Relaxed surfaces of SiAlTi2Ru4 (P4/mmm)

Miller indices refer to the conventional cell with roughly a = 4.2 Å, c = 6.0 Å. A slab's termination, or an adsorbate's site, needn't be the most stable one. Unless it was free, the lattice is the bulk crystal's, which may come from another functional.

A (100) slab (3 Al, 12 Ru, 3 Si and 6 Ti atoms), relaxed in r2SCAN with the first 8 atoms held:
24
Lattice="4.2469 0 0 0 6.0095 0 0 0 25.3172" pbc="T T F"
Si 0 0 11.597
Ru 2.123 1.476 11.597
Ti 0 3.005 11.597
Ru 2.123 4.534 11.597
Ti 2.123 0 13.72
Ru 0 1.476 13.72
Al 2.123 3.005 13.72
Ru 0 4.534 13.72
Si 0 0 7.423
Ru 2.123 1.412 7.397
Ti 0 3.005 7.378
Ru 2.123 4.597 7.397
Ti 2.123 0 9.486
Ru 0 1.5 9.459
Al 2.123 3.005 9.459
Ru 0 4.51 9.459
Si 0 0 15.835
Ti 0 3.005 15.84
Ru 2.123 1.47 15.851
Ru 2.123 4.539 15.851
Ti 2.123 0 17.884
Ru 0 1.529 17.873
Ru 0 4.481 17.873
Al 2.123 3.005 18.01

A (112) slab (5 Al, 20 Ru, 5 Si and 10 Ti atoms), relaxed in r2SCAN:
40
Lattice="6.006 0 0 0 8.4962 0 0 0 23.2336" pbc="T T F"
Al 3.003 2.137 7.319
Ti 0 2.116 7.434
Ti 0 6.394 7.417
Ru 1.582 8.448 7.425
Ru 4.424 8.448 7.425
Ru 1.542 4.294 7.46
Ru 4.464 4.294 7.46
Si 3.003 6.361 7.451
Al 0 0.003 9.49
Ti 3.003 0.008 9.496
Ru 1.491 2.139 9.488
Ru 4.515 2.139 9.488
Ti 3.003 4.246 9.488
Si 0 4.251 9.483
Ru 1.483 6.361 9.488
Ru 4.523 6.361 9.488
Ru 1.502 0.03 11.641
Ru 4.504 0.03 11.641
Ti 0 2.128 11.617
Si 3.003 2.128 11.617
Ru 1.502 4.225 11.593
Ru 4.504 4.225 11.593
Ti 0 6.376 11.617
Al 3.003 6.376 11.617
Ti 3.003 0.01 13.745
Ru 1.491 2.116 13.746
Ru 4.515 2.116 13.746
Ti 3.003 4.248 13.737
Al 0 4.252 13.744
Ru 1.483 6.391 13.746
Ru 4.523 6.391 13.746
Si 0 0.005 13.751
Ti 0 2.14 15.799
Ru 1.582 4.304 15.809
Ru 4.424 4.304 15.809
Ti 0 6.358 15.816
Si 3.003 6.391 15.783
Ru 1.542 8.457 15.773
Ru 4.464 8.457 15.773
Al 3.003 2.119 15.915

A (113) slab (14 Al, 56 Ru, 14 Si and 28 Ti atoms), relaxed in r2SCAN:
112
Lattice="6.006 0 0 0 21.6587 0 0 0 26.365" pbc="T T F"
Al 0 20.988 7.411
Ti 3.003 21.046 7.47
Ru 1.472 1.32 7.872
Ru 4.534 1.32 7.872
Ru 1.486 12.114 8.022
Ru 4.52 12.114 8.022
Ti 3.003 3.419 8.245
Si 0 3.352 8.27
Ti 0 14.118 8.273
Si 3.003 14.055 8.332
Ru 1.428 5.382 8.646
Ru 4.578 5.382 8.646
Ru 1.588 16.138 8.643
Ru 4.418 16.138 8.643
Al 0 7.538 8.982
Ti 0 18.216 8.995
Al 3.003 18.307 8.951
Ti 3.003 7.544 9.085
Ru 1.45 9.642 9.445
Ru 4.556 9.642 9.445
Ru 1.507 20.405 9.36
Ru 4.499 20.405 9.36
Ti 0 0.866 9.868
Si 3.003 0.866 9.863
Ti 3.003 11.66 9.902
Si 0 11.71 9.952
Ru 1.52 2.94 10.266
Ru 4.486 2.94 10.266
Ru 1.486 13.742 10.322
Ru 4.52 13.742 10.322
Ti 0 5.024 10.701
Al 3.003 5.028 10.693
Al 0 15.836 10.696
Ti 3.003 15.834 10.716
Ru 1.514 7.115 11.086
Ru 4.492 7.115 11.086
Ru 1.486 17.939 11.064
Ru 4.52 17.939 11.064
Ti 0 9.162 11.477
Si 3.003 9.186 11.492
Si 0 20.003 11.51
Ti 3.003 19.98 11.473
Ru 1.503 0.409 11.877
Ru 4.503 0.409 11.877
Ru 1.503 11.231 11.938
Ru 4.503 11.231 11.938
Al 0 2.522 12.359
Ti 3.003 2.521 12.352
Ti 0 13.342 12.4
Al 3.003 13.339 12.411
Ru 1.5 4.617 12.808
Ru 4.506 4.617 12.808
Ru 1.503 15.443 12.821
Ru 4.503 15.443 12.821
Si 0 6.67 13.183
Ti 3.003 6.67 13.183
Ti 0 17.499 13.183
Si 3.003 17.499 13.183
Ru 1.503 19.555 13.544
Ru 4.503 19.555 13.544
Ru 1.5 8.722 13.557
Ru 4.506 8.722 13.557
Al 3.003 0 13.954
Al 0 10.818 14.006
Ti 3.003 10.818 14.013
Ti 0 21.656 13.965
Ru 1.503 2.108 14.427
Ru 4.503 2.108 14.427
Ru 1.503 12.93 14.489
Ru 4.503 12.93 14.489
Ti 0 4.177 14.888
Si 3.003 4.154 14.873
Si 0 14.995 14.855
Ti 3.003 15.018 14.892
Ru 1.514 6.224 15.279
Ru 4.492 6.224 15.279
Ru 1.486 17.059 15.301
Ru 4.52 17.059 15.301
Ti 3.003 19.164 15.649
Ti 0 8.315 15.664
Al 3.003 8.311 15.672
Al 0 19.162 15.669
Ru 1.486 21.256 16.043
Ru 4.52 21.256 16.043
Ru 1.52 10.4 16.099
Ru 4.486 10.4 16.099
Si 0 1.629 16.413
Ti 3.003 1.679 16.463
Ti 0 12.473 16.497
Si 3.003 12.473 16.502
Ru 1.45 3.698 16.92
Ru 4.556 3.698 16.92
Ru 1.507 14.593 17.005
Ru 4.499 14.593 17.005
Ti 3.003 5.796 17.28
Al 0 5.802 17.383
Al 3.003 16.691 17.414
Ti 0 16.782 17.37
Ru 1.428 7.957 17.719
Ru 4.578 7.957 17.719
Ru 1.588 18.86 17.722
Ru 4.418 18.86 17.722
Si 3.003 20.943 18.033
Ti 3.003 9.921 18.12
Si 0 9.987 18.095
Ti 0 20.88 18.092
Ru 1.486 1.225 18.343
Ru 4.52 1.225 18.343
Ru 1.472 12.019 18.493
Ru 4.534 12.019 18.493
Ti 3.003 13.952 18.895
Al 0 14.01 18.954

A (111) slab (8 Al, 32 Ru, 8 Si and 16 Ti atoms), relaxed in r2SCAN:
64
Lattice="6.006 0 0 0 13.4361 0 0 0 25.4451" pbc="T T F"
Al 3.003 2.553 7.43
Ti 0 2.497 7.49
Ru 1.553 0.618 8.106
Ru 4.453 0.618 8.106
Ru 1.41 7.318 8.187
Ru 4.596 7.318 8.187
Ti 3.003 5.504 8.633
Si 0 5.387 8.809
Ti 0 12.047 8.761
Si 3.003 12.09 8.807
Ru 1.492 3.4 9.294
Ru 4.514 3.4 9.294
Ru 1.557 10.098 9.368
Ru 4.449 10.098 9.368
Ti 0 8.082 10.05
Al 0 1.337 10.059
Ti 3.003 1.331 10.062
Al 3.003 8.043 10.055
Ru 1.522 5.993 10.697
Ru 4.484 5.993 10.697
Ru 1.479 12.718 10.718
Ru 4.527 12.718 10.718
Ti 0 4.025 11.378
Si 3.003 4.017 11.397
Si 0 10.714 11.354
Ti 3.003 10.742 11.367
Ru 1.505 2.042 12.057
Ru 4.501 2.042 12.057
Ru 1.501 8.764 12.063
Ru 4.505 8.764 12.063
Ti 0 0.004 12.735
Al 3.003 0.005 12.737
Al 0 6.719 12.708
Ti 3.003 6.721 12.71
Ru 1.498 4.682 13.388
Ru 4.508 4.682 13.388
Ru 1.502 11.397 13.382
Ru 4.504 11.397 13.382
Si 0 2.708 14.048
Ti 3.003 2.699 14.067
Ti 0 9.419 14.078
Si 3.003 9.447 14.091
Ru 1.481 0.731 14.748
Ru 4.525 0.731 14.748
Ru 1.524 7.442 14.727
Ru 4.482 7.442 14.727
Ti 0 5.393 15.383
Al 3.003 5.387 15.386
Al 0 12.117 15.39
Ti 3.003 12.078 15.396
Ru 1.446 10.062 16.077
Ru 4.56 10.062 16.077
Ru 1.511 3.324 16.151
Ru 4.495 3.324 16.151
Si 3.003 1.337 16.637
Si 0 8.071 16.638
Ti 3.003 8.113 16.684
Ti 0 1.221 16.812
Ru 1.45 6.106 17.339
Ru 4.556 6.106 17.339
Ru 1.593 12.843 17.258
Ru 4.413 12.843 17.258
Al 0 4.171 18.015
Ti 3.003 4.227 17.955

A (210) slab (6 Al, 24 Ru, 6 Si and 12 Ti atoms), relaxed in r2SCAN with the first 16 atoms held:
48
Lattice="6.0095 0 0 0 9.4963 0 0 0 25.1459" pbc="T T F"
Ti 0 0.95 11.149
Al 3.005 0.95 11.149
Ru 1.476 5.698 11.149
Ru 4.534 5.698 11.149
Si 0 3.799 12.098
Ti 3.005 3.799 12.098
Ru 1.476 8.547 12.098
Ru 4.534 8.547 12.098
Ru 1.476 1.899 13.048
Ru 4.534 1.899 13.048
Ti 0 6.647 13.048
Al 3.005 6.647 13.048
Si 0 0 13.997
Ti 3.005 0 13.997
Ru 1.476 4.748 13.997
Ru 4.534 4.748 13.997
Ru 1.43 3.76 7.526
Ru 4.579 3.76 7.526
Ti 0 8.378 7.505
Al 3.005 8.477 7.451
Ti 3.005 2.029 8.243
Ru 1.533 6.645 8.324
Ru 4.476 6.645 8.324
Si 0 1.95 8.408
Ru 1.467 0.023 9.166
Ru 4.542 0.023 9.166
Al 3.005 4.722 9.29
Ti 0 4.754 9.274
Ru 1.491 2.83 10.214
Ru 4.519 2.83 10.214
Si 0 7.592 10.206
Ti 3.005 7.599 10.201
Ti 0 2.838 14.914
Al 3.005 2.857 14.941
Ru 1.471 7.634 14.961
Ru 4.539 7.634 14.961
Si 0 5.739 15.792
Ti 3.005 5.716 15.858
Ru 1.505 0.926 15.98
Ru 4.505 0.926 15.98
Ru 1.417 3.819 16.84
Ru 4.592 3.819 16.84
Ti 0 8.4 16.898
Al 3.005 8.49 16.888
Si 0 2.009 17.533
Ru 1.488 6.508 17.592
Ru 4.522 6.508 17.592
Ti 3.005 2.074 17.65

A (312) slab (9 Al, 36 Ru, 9 Si and 18 Ti atoms), relaxed in r2SCAN:
72
Lattice="8.4962 0 0 0.005 10.4047 0 0 0 24.5302" pbc="T T F"
Al 2.128 3.434 7.425
Ru 6.36 0.989 7.479
Si 6.36 3.45 7.549
Ru 2.246 6.027 7.518
Ru 6.277 5.962 7.521
Ti 2.157 8.608 7.505
Ti 6.342 8.595 7.493
Ru 2.139 0.814 7.555
Al 8.497 6.909 8.522
Ti 4.26 1.783 8.57
Ti 8.484 1.77 8.555
Ru 8.475 4.35 8.554
Ru 4.266 4.37 8.55
Si 4.266 6.924 8.619
Ru 0.009 9.512 8.554
Ru 4.251 9.49 8.569
Al 6.375 0.032 9.818
Ru 2.097 2.608 9.845
Ti 2.116 5.2 9.827
Ti 6.381 5.204 9.844
Ru 2.136 7.844 9.791
Ru 6.369 7.811 9.795
Si 2.117 0.048 9.86
Ru 6.398 2.623 9.862
Ru 0.017 0.896 10.999
Ru 4.228 0.865 11.017
Si 0.009 3.487 11.039
Al 4.242 3.484 11.047
Ru 4.269 6.096 11.036
Ru 8.479 6.07 11.048
Ti 4.253 8.671 11.029
Ti 8.498 8.674 11.012
Ru 2.148 9.546 12.237
Ru 6.355 9.516 12.247
Ti 2.123 1.732 12.265
Ti 6.371 1.732 12.265
Ru 2.103 4.324 12.294
Ru 6.392 4.353 12.283
Al 2.125 6.935 12.265
Si 6.373 6.935 12.265
Ru 0.018 2.6 13.514
Ru 4.228 2.569 13.531
Ti 4.249 5.195 13.518
Ti 8.494 5.199 13.501
Ru 4.268 7.8 13.483
Ru 8.478 7.773 13.494
Al 0.009 10.386 13.483
Si 4.241 10.382 13.492
Ru 6.344 0.841 14.668
Ru 2.149 0.857 14.685
Si 2.129 3.417 14.67
Al 6.367 3.433 14.712
Ru 2.115 6.025 14.74
Ru 6.378 6.059 14.736
Ti 2.134 8.67 14.703
Ti 6.366 8.666 14.686
Si 8.481 6.946 15.911
Ti 4.258 1.695 15.975
Ti 8.482 1.682 15.96
Ru 4.242 4.357 15.976
Ru 8.496 4.379 15.961
Al 4.25 6.961 16.009
Ru 4.272 9.52 15.976
Ru 8.481 9.5 15.98
Si 6.382 0.015 16.982
Ru 2.106 2.651 16.975
Ti 2.093 5.262 17.025
Ti 6.405 5.274 17.037
Ru 2.004 7.842 17.012
Ru 6.469 7.908 17.009
Al 2.118 0.031 17.105
Ru 6.381 2.476 17.052
